Relaxed surfaces of Ga4Sb2SnTe (I-4)

Miller indices refer to the conventional cell with roughly a = 6.1 Å, c = 12.2 Å. A slab's termination, or an adsorbate's site, needn't be the most stable one. Unless it was free, the lattice is the bulk crystal's, which may come from another functional.

A (102) slab (20 Ga, 10 Sb, 5 Sn and 5 Te atoms), relaxed in r2SCAN with the first 8 atoms held:
40
Lattice="6.19 0 0 0 17.434 0 0 0 23.1608" pbc="T T F"
Ga 1.488 8.63 11.53
Ga 1.607 17.379 11.498
Sb 3.095 2.161 11.567
Sb 3.095 6.519 11.567
Te 3.095 10.878 11.567
Ga 1.525 13.152 11.579
Sn 3.095 15.236 11.567
Ga 1.57 4.351 11.662
Sn 3.457 2.184 6.716
Sb 3.301 10.897 6.919
Sb 3.292 6.549 7.002
Te 3.156 15.206 7.157
Ga 2.081 4.289 7.633
Ga 2.002 0.2 7.715
Ga 1.972 8.733 7.703
Ga 1.931 12.921 7.783
Ga 4.478 2.123 9.233
Ga 4.644 10.82 9.241
Ga 4.589 6.615 9.331
Sb 6.16 0.025 9.396
Te 6.172 4.332 9.406
Sn 6.177 8.699 9.372
Sb 6.103 13.053 9.433
Ga 4.64 15.281 9.453
Sn 6.129 4.322 13.725
Ga 4.679 6.489 13.711
Sb 6.133 8.72 13.728
Te 6.155 17.409 13.717
Ga 4.568 2.227 13.812
Sb 0.01 13.024 13.769
Ga 4.539 15.122 13.771
Ga 4.577 10.898 14.004
Ga 1.922 4.215 15.376
Ga 1.951 8.89 15.435
Ga 2.065 17.411 15.415
Ga 2.042 12.922 15.481
Te 3.172 6.511 15.973
Sb 3.283 15.215 16.131
Sb 3.325 2.139 16.198
Sn 3.414 10.85 16.446

A (100) slab (16 Ga, 8 Sb, 4 Sn and 4 Te atoms), relaxed in r2SCAN:
32
Lattice="6.19 0 0 0 12.2752 0 0 0 26.7789" pbc="T T F"
Ga 3.686 1.222 8.091
Ga 2.175 11.505 8.218
Sn 0.492 5.576 8.276
Te 3.151 9.139 8.675
Sb 5.992 0.147 8.889
Sb 2.722 3.5 8.954
Ga 1.438 7.37 10.125
Ga 4.869 4.746 10.165
Ga 1.487 1.607 10.435
Ga 4.595 10.686 10.41
Sb 0.043 9.072 11.742
Sb 3.174 6.101 11.787
Sn 3.027 12.257 11.847
Te 6.123 3.093 12.018
Ga 4.756 7.543 13.315
Ga 1.41 10.785 13.291
Ga 4.529 1.406 13.464
Ga 1.685 4.648 13.488
Te 3.161 9.23 14.761
Sn 0.067 6.119 14.932
Sb 3.052 2.935 15.037
Sb 6.111 12.239 14.992
Ga 1.608 7.744 16.344
Ga 4.69 4.548 16.369
Ga 4.416 10.884 16.614
Ga 1.657 1.233 16.654
Sb 0.373 9.637 17.825
Sb 3.293 6.285 17.89
Te 6.134 3.001 18.104
Sn 2.603 11.714 18.503
Ga 0.92 5.367 18.561
Ga 5.599 7.359 18.688

A (102) slab (40 Ga, 20 Sb, 10 Sn and 10 Te atoms), relaxed in r2SCAN with the first 32 atoms held:
80
Lattice="12.3799 0 0 0 17.434 0 0 0 25.1758" pbc="T T F"
Ga 4.702 2.068 11.334
Ga 10.892 2.068 11.334
Sb 0 4.284 11.403
Sb 6.19 4.284 11.403
Sb 0 8.643 11.403
Sb 6.19 8.643 11.403
Ga 4.583 10.753 11.366
Ga 10.773 10.753 11.366
Te 0 13.001 11.403
Te 6.19 13.001 11.403
Ga 4.62 15.276 11.415
Ga 10.81 15.276 11.415
Sn 0 17.36 11.403
Sn 6.19 17.36 11.403
Ga 4.665 6.474 11.498
Ga 10.855 6.474 11.498
Ga 1.607 8.587 13.513
Ga 7.797 8.587 13.513
Ga 1.488 17.273 13.545
Ga 7.678 17.273 13.545
Te 3.095 2.087 13.582
Te 9.285 2.087 13.582
Ga 1.525 4.361 13.594
Ga 7.715 4.361 13.594
Sn 3.095 6.445 13.582
Sn 9.285 6.445 13.582
Sb 3.095 10.804 13.582
Sb 9.285 10.804 13.582
Sb 3.095 15.162 13.582
Sb 9.285 15.162 13.582
Ga 1.57 12.993 13.677
Ga 7.76 12.993 13.677
Ga 11.707 12.942 8.371
Sn 3.518 10.826 8.811
Sb 9.621 2.1 8.936
Sn 9.617 10.88 8.893
Sb 3.386 2.08 8.979
Sb 3.318 15.208 9.05
Te 9.429 6.387 9.107
Sb 9.521 15.109 9.053
Te 3.21 6.428 9.169
Ga 1.93 12.959 9.354
Ga 8.189 4.103 9.747
Ga 8.255 8.733 9.717
Ga 2.033 8.844 9.728
Ga 8.221 12.936 9.692
Ga 1.995 17.385 9.732
Ga 8.213 17.428 9.712
Ga 2.028 4.129 9.773
Ga 10.831 6.483 15.7
Te 6.209 8.64 15.676
Sn 6.107 12.941 15.735
Ga 4.661 15.116 15.748
Ga 10.929 15.105 15.721
Sb 6.125 17.359 15.745
Sb 0.043 4.316 15.795
Sb 6.182 4.286 15.776
Ga 4.534 6.424 15.809
Te 0.102 8.618 15.782
Ga 10.834 10.734 15.76
Sn 12.342 12.884 15.752
Sb 12.364 17.362 15.76
Ga 4.55 10.825 15.86
Ga 4.599 2.13 16.008
Ga 10.843 2.137 16.04
Ga 8.144 12.835 17.334
Ga 8.179 0.097 17.411
Ga 8.269 4.177 17.429
Ga 8.315 8.634 17.395
Ga 1.999 12.489 17.385
Ga 2.018 0.073 17.478
Ga 2.144 4.541 17.484
Te 3.15 15.033 17.967
Te 9.374 15.147 17.951
Sb 9.539 6.44 18.068
Sb 3.277 6.948 18.079
Sb 3.371 10.265 18.142
Sb 9.574 10.79 18.158
Sn 9.596 2.09 18.429
Sn 3.395 2.227 18.407

A (110) slab (12 Ga, 6 Sb, 3 Sn and 3 Te atoms), relaxed in r2SCAN with the first 8 atoms held:
24
Lattice="7.5384 0 0 -2.4557 7.1272 0 0 0 25.3065" pbc="T T F"
Ga 2.609 6.171 11.517
Sb 0 0 11.575
Ga 0.098 2.651 11.633
Sn 2.541 3.564 11.575
Ga 3.763 2.763 13.737
Te 3.769 0 13.763
Sb -1.228 3.564 13.763
Ga -1.301 6.233 13.79
Sn -2.255 6.904 6.756
Sb 2.72 3.497 7.04
Ga 0.496 2.243 7.693
Ga 2.983 6.032 7.726
Ga -1.304 6.374 9.225
Sb 3.739 0.012 9.445
Ga 3.702 2.686 9.369
Te -1.221 3.571 9.443
Sn 7.469 0.047 15.922
Ga 0.018 2.643 15.908
Sb 2.485 3.61 15.961
Ga 2.572 6.273 16.05
Ga 4.021 2.365 17.638
Ga -0.903 6.164 17.648
Te -1.161 3.525 18.226
Sb 1.495 6.973 18.421

A (121) slab (16 Ga, 8 Sb, 4 Sn and 4 Te atoms), relaxed in r2SCAN with the first 12 atoms held:
32
Lattice="7.5384 0 0 0.0856 11.5521 0 0 0 24.7152" pbc="T T F"
Ga 3.928 9.901 10.461
Te 1.314 9.083 10.824
Ga 2.444 2.481 11.1
Sn 7.538 1.658 11.499
Ga 1.32 6.536 11.895
Sb 6.311 5.785 12.174
Ga 7.557 10.819 12.541
Sb 5.083 9.913 12.849
Ga 6.384 3.305 13.161
Te 3.769 2.488 13.525
Ga 4.985 7.438 13.8
Sn 2.541 6.615 14.2
Sb 7.27 0.02 7.13
Ga 1.727 1.364 8.014
Te 6.117 4.123 8.042
Sn 4.704 8.281 8.41
Ga 1.131 3.752 8.458
Ga 7.013 9.505 8.756
Ga 6.304 1.604 9.113
Sb 3.782 0.84 9.553
Ga 5.152 6.028 9.766
Sb 2.64 5.012 10.174
Ga 3.935 0.01 14.797
Sb 1.254 10.819 14.943
Ga 2.706 4.225 15.307
Ga 0.933 8.245 15.403
Sb 0.219 3.248 15.485
Ga 6.887 0.831 16.178
Te 6.117 7.437 16.324
Ga 5.969 4.758 16.57
Sn 4.545 0.659 17.394
Sb 3.899 3.578 17.586

A (110) slab (24 Ga, 12 Sb, 6 Sn and 6 Te atoms), relaxed in r2SCAN:
48
Lattice="8.7539 0 0 0 12.2752 0 0 0 27.5267" pbc="T T F"
Sn 8.708 12.028 6.712
Sb 4.417 12.103 6.972
Ga 2.132 0.89 7.603
Ga 6.625 1.021 7.623
Sb 2.201 9.132 9.094
Te 6.567 9.236 9.25
Ga 0.09 10.805 9.157
Ga 4.302 10.772 9.321
Te 2.189 3.138 9.401
Sb 6.591 3.07 9.371
Ga 4.448 4.465 9.993
Ga 8.696 4.556 9.964
Sb 0.004 0.031 11.435
Ga 2.137 7.914 11.388
Sn 4.369 0.028 11.475
Ga 6.594 7.885 11.515
Ga 6.544 1.484 11.606
Ga 2.205 1.472 11.72
Sn 0.006 6.443 11.729
Sb 4.357 6.433 11.661
Ga 4.435 10.943 13.717
Ga 8.694 10.949 13.721
Sb 2.188 3.192 13.754
Te 6.568 3.206 13.754
Ga 0.06 4.812 13.805
Ga 4.319 4.806 13.809
Te 2.186 9.344 13.773
Sb 6.566 9.329 13.773
Sn 8.748 0.305 15.797
Ga 6.549 7.61 15.806
Sb 4.397 0.295 15.865
Ga 2.21 7.622 15.92
Ga 2.16 1.747 16.012
Ga 6.617 1.776 16.139
Sn 4.385 6.165 16.052
Sb 8.75 6.169 16.092
Ga 4.306 10.603 17.533
Ga 0.058 10.693 17.563
Te 6.565 9.276 18.125
Ga 4.452 4.634 18.205
Sb 2.163 9.208 18.156
Te 2.187 3.098 18.277
Sb 6.553 2.994 18.432
Ga 8.664 4.668 18.369
Ga 6.622 7.027 19.923
Ga 2.128 7.159 19.904
Sb 4.337 5.965 20.555
Sn 0.046 5.89 20.814
